Relaxed structures: I4/mcm Ta2B(001) on Pnma SrZrO3(010)

1 cell of Ta2B(001) on 1 of SrZrO3(010), with [100] along [001]; the film is strained by +1.0% and +0.2% in the plane and −0.4% along its normal. The learned potential PET-MAD placed the film on the substrate, for up to three pairs of terminations. DFT then relaxed up to 6 Å on each side of the interface, with the rest of the substrate held and the rest of the film rigid, and the same atoms of each slab alone.

The interface (10 B, 30 O, 10 Sr, 20 Ta and 10 Zr atoms), relaxed in r2SCAN+rVV10:
80
Lattice="5.782 0 0 0 5.8258 0 0 0 44.8" pbc="T T F"
O 3.272 2.736 6.927
O 5.402 5.648 6.926
Sr 3.007 0.238 7.071
Sr 5.671 3.154 7.076
O 1.163 1.737 8.674
O 1.73 4.651 8.672
Zr 0.014 0.02 8.927
Zr 2.879 2.931 8.928
O 4.058 1.171 9.228
O 4.616 4.085 9.229
O 0.414 0.118 11.024
Sr 5.761 2.729 11.038
O 2.478 3.032 11.024
Sr 2.914 5.641 11.037
O 4.118 1.238 12.749
O 4.555 4.151 12.749
Zr 0 0 13.062
Zr 2.891 2.913 13.062
O 1.227 1.675 13.375
O 1.664 4.588 13.375
Sr 2.855 0.178 15.113
O 3.312 2.806 15.113
Sr 0.036 3.091 15.113
O 5.361 5.718 15.113
O 1.227 1.675 16.851
O 1.664 4.588 16.851
Zr 0 0 17.163
Zr 2.891 2.913 17.163
O 4.118 1.238 17.476
O 4.555 4.151 17.476
O 0.42 0.107 19.214
Sr 5.746 2.735 19.214
O 2.47 3.02 19.214
Sr 2.927 5.648 19.214
O 4.098 1.223 21.004
O 4.569 4.13 20.984
Zr 0.016 5.819 21.224
Zr 2.871 2.914 21.303
O 1.692 4.628 21.547
O 1.186 1.7 21.558
Sr 2.913 0.165 23.315
Sr 5.747 3.059 23.315
O 5.429 5.71 23.272
O 3.174 2.846 23.357
Zr 0.016 0.051 25.264
O 1.076 1.847 25.369
O 1.827 4.792 25.38
O 3.962 1.067 25.499
O 4.786 4.003 25.51
Zr 2.923 2.946 25.565
Ta 3.973 0.894 27.574
Ta 0.889 1.87 27.572
Ta 4.963 4.019 27.564
Ta 1.849 4.988 27.56
B 2.926 2.948 28.257
B 0.034 0.035 29.053
Ta 2.013 1.059 30.014
Ta 4.803 2.031 30.016
Ta 1.05 3.864 30.012
Ta 3.832 4.841 30.017
B 0.034 0.034 31.007
B 2.923 2.949 31.348
Ta 3.897 0.983 32.433
Ta 0.971 1.967 32.434
Ta 4.875 3.93 32.435
Ta 1.95 4.916 32.436
B 0.032 0.035 33.601
B 2.924 2.948 33.602
Ta 1.953 1.015 34.844
Ta 4.845 1.972 34.845
Ta 1.002 3.927 34.844
Ta 3.892 4.885 34.844
B 0.034 0.037 36.079
B 2.924 2.948 36.077
Ta 3.907 1.031 37.277
Ta 1.014 1.957 37.276
Ta 4.836 3.941 37.272
Ta 1.945 4.874 37.272
B 0.036 0.034 37.903
B 2.924 2.951 37.9

The strained slab of I4/mcm Ta2B(001) alone (10 B and 20 Ta atoms), relaxed in r2SCAN+rVV10:
30
Lattice="5.782 0 0 0 5.8258 0 0 0 24" pbc="T T F"
Ta 3.867 0.992 6.86
Ta 0.982 1.996 6.86
Ta 4.857 3.899 6.86
Ta 1.971 4.903 6.86
B 0.028 0.035 7.986
B 2.919 2.948 7.984
Ta 1.947 1.018 9.248
Ta 4.836 1.967 9.248
Ta 1.003 3.929 9.248
Ta 3.892 4.878 9.248
B 0.028 0.035 10.429
B 2.919 2.948 10.438
Ta 3.873 0.994 11.661
Ta 0.98 1.987 11.661
Ta 4.858 3.908 11.661
Ta 1.966 4.901 11.661
B 0.028 0.034 12.832
B 2.92 2.947 12.833
Ta 1.949 1.014 14.075
Ta 4.841 1.97 14.076
Ta 0.998 3.926 14.075
Ta 3.888 4.884 14.075
B 0.03 0.036 15.31
B 2.92 2.946 15.308
Ta 3.903 1.03 16.508
Ta 1.01 1.956 16.507
Ta 4.832 3.939 16.503
Ta 1.941 4.873 16.503
B 0.032 0.032 17.134
B 2.92 2.95 17.131

The interface (10 B, 30 O, 10 Sr, 20 Ta and 10 Zr atoms), relaxed in r2SCAN+rVV10:
80
Lattice="5.782 0 0 0 5.8258 0 0 0 44.8" pbc="T T F"
O 3.272 2.736 6.834
O 5.402 5.648 6.833
Sr 3.007 0.238 6.978
Sr 5.671 3.154 6.982
O 1.163 1.737 8.581
O 1.73 4.651 8.579
Zr 0.014 0.02 8.834
Zr 2.879 2.931 8.834
O 4.058 1.171 9.135
O 4.616 4.085 9.136
O 0.414 0.118 10.931
Sr 5.761 2.729 10.945
O 2.478 3.032 10.931
Sr 2.914 5.641 10.944
O 4.118 1.238 12.656
O 4.555 4.151 12.656
Zr 0 0 12.969
Zr 2.891 2.913 12.969
O 1.227 1.675 13.282
O 1.664 4.588 13.282
Sr 2.855 0.178 15.02
O 3.312 2.806 15.02
Sr 0.036 3.091 15.02
O 5.361 5.718 15.02
O 1.227 1.675 16.758
O 1.664 4.588 16.758
Zr 0 0 17.07
Zr 2.891 2.913 17.07
O 4.118 1.238 17.383
O 4.555 4.151 17.383
O 0.42 0.107 19.121
Sr 5.746 2.735 19.121
O 2.47 3.02 19.121
Sr 2.927 5.648 19.121
O 4.096 1.216 20.909
O 4.581 4.132 20.921
Zr 2.865 2.901 21.175
Zr 0.025 5.814 21.167
O 1.166 1.734 21.433
O 1.721 4.649 21.445
O 3.187 2.831 23.216
Sr 5.723 2.985 23.249
O 5.503 5.793 23.238
Sr 2.927 0.106 23.252
Zr 5.757 0.029 25.301
O 1.788 1.101 25.337
Zr 2.874 2.961 25.326
O 1.029 4.035 25.313
O 4.76 1.883 25.436
O 3.906 4.851 25.417
Ta 4.815 1.988 27.549
B 2.861 2.961 27.469
Ta 1.889 1.004 27.562
Ta 0.916 3.953 27.575
Ta 3.834 4.924 27.555
B 5.751 0.061 28.764
B 2.873 2.975 29.153
Ta 3.863 0.973 30.058
Ta 0.883 1.964 30.054
Ta 4.853 3.981 30.06
Ta 1.866 4.972 30.054
B 2.865 2.972 31.084
B 5.757 0.061 31.304
Ta 1.902 1.032 32.47
Ta 4.793 2.001 32.471
Ta 0.938 3.946 32.471
Ta 3.829 4.914 32.47
B 2.866 2.972 33.608
B 5.758 0.059 33.73
Ta 3.833 1.053 34.901
Ta 0.96 1.998 34.899
Ta 4.773 3.95 34.899
Ta 1.9 4.892 34.9
B 5.759 0.06 36.053
B 2.869 2.974 36.157
Ta 1.888 1.038 37.303
Ta 4.789 1.987 37.304
Ta 0.945 3.963 37.302
Ta 3.851 4.907 37.306
B 2.868 2.972 37.94

The strained slab of I4/mcm Ta2B(001) alone (10 B and 20 Ta atoms), relaxed in r2SCAN+rVV10:
30
Lattice="5.782 0 0 0 5.8258 0 0 0 24" pbc="T T F"
B 2.861 2.965 6.512
Ta 1.875 1.021 7.181
Ta 4.791 1.971 7.18
Ta 0.93 3.96 7.18
Ta 3.846 4.909 7.181
B 2.861 2.965 8.301
B 5.752 0.052 8.497
Ta 3.798 1.05 9.592
Ta 0.959 2.019 9.594
Ta 4.763 3.911 9.594
Ta 1.923 4.88 9.592
B 5.752 0.052 10.65
B 2.861 2.965 10.894
Ta 1.897 1.024 12.003
Ta 4.788 1.993 12.004
Ta 0.933 3.938 12.004
Ta 3.824 4.906 12.003
B 2.861 2.963 13.141
B 5.753 0.051 13.263
Ta 3.828 1.045 14.434
Ta 0.955 1.99 14.432
Ta 4.768 3.942 14.432
Ta 1.895 4.884 14.433
B 5.754 0.051 15.585
B 2.864 2.966 15.691
Ta 1.883 1.03 16.836
Ta 4.784 1.979 16.837
Ta 0.94 3.955 16.835
Ta 3.846 4.899 16.84
B 2.863 2.964 17.473

The interface (10 B, 30 O, 10 Sr, 20 Ta and 10 Zr atoms), relaxed in r2SCAN+rVV10:
80
Lattice="5.782 0 0 0 5.8258 0 0 0 44.8" pbc="T T F"
O 4.189 1.306 6.733
O 4.484 4.22 6.728
Zr 5.714 0.023 7.006
Zr 2.957 2.938 7.005
O 1.35 1.535 7.228
O 1.542 4.449 7.23
Sr 2.829 0.134 8.849
Sr 0.061 3.045 8.848
O 3.302 2.832 8.959
O 5.373 5.742 8.959
O 1.225 1.672 10.686
O 1.665 4.585 10.687
Zr 2.884 2.901 11.017
Zr 0.005 5.813 11.018
O 4.118 1.238 11.316
O 4.555 4.151 11.316
O 0.42 0.107 13.054
Sr 5.746 2.735 13.054
O 2.47 3.02 13.054
Sr 2.927 5.648 13.054
O 4.118 1.238 14.792
O 4.555 4.151 14.792
Zr 0 0 15.105
Zr 2.891 2.913 15.105
O 1.227 1.675 15.418
O 1.664 4.588 15.418
Sr 2.855 0.178 17.155
O 3.312 2.806 17.155
Sr 0.036 3.091 17.155
O 5.361 5.718 17.155
O 1.227 1.675 18.893
O 1.664 4.588 18.893
Zr 0 0 19.206
Zr 2.891 2.913 19.206
O 4.118 1.238 19.519
O 4.555 4.151 19.519
Sr 5.769 2.738 21.222
Sr 2.904 5.651 21.222
O 0.411 0.105 21.254
O 2.479 3.018 21.254
O 4.13 1.249 22.934
O 4.541 4.162 22.934
Zr 5.739 0.018 23.316
Zr 2.933 2.931 23.316
O 1.276 1.626 23.577
O 1.614 4.539 23.577
Sr 2.804 0.236 25.109
Sr 0.085 3.149 25.109
O 3.465 2.752 25.362
O 5.207 5.665 25.362
Ta 3.679 2.889 27.509
Ta 4.991 5.802 27.509
Ta 0.973 1.931 27.976
Ta 1.916 4.844 27.975
B 2.982 0.982 28.872
B 5.689 3.894 28.871
Ta 0.976 0.013 30.227
Ta 4.797 1.968 30.151
Ta 1.913 2.926 30.227
Ta 3.873 4.88 30.151
B 2.902 0.978 31.417
B 5.769 3.89 31.417
Ta 4.824 0.005 32.612
Ta 0.948 1.928 32.607
Ta 3.847 2.918 32.612
Ta 1.94 4.841 32.607
B 2.889 0.969 33.774
B -0.001 3.882 33.775
Ta 4.81 1.949 35.017
Ta 1.921 2.905 35.017
Ta 3.859 4.861 35.017
Ta 0.968 5.819 35.017
B -0.001 3.881 36.25
B 2.892 0.971 36.252
Ta 0.983 1.965 37.449
Ta 3.872 2.891 37.448
Ta 1.911 4.874 37.445
Ta 4.802 5.808 37.445
B 2.893 0.967 38.076
B 0 3.885 38.072
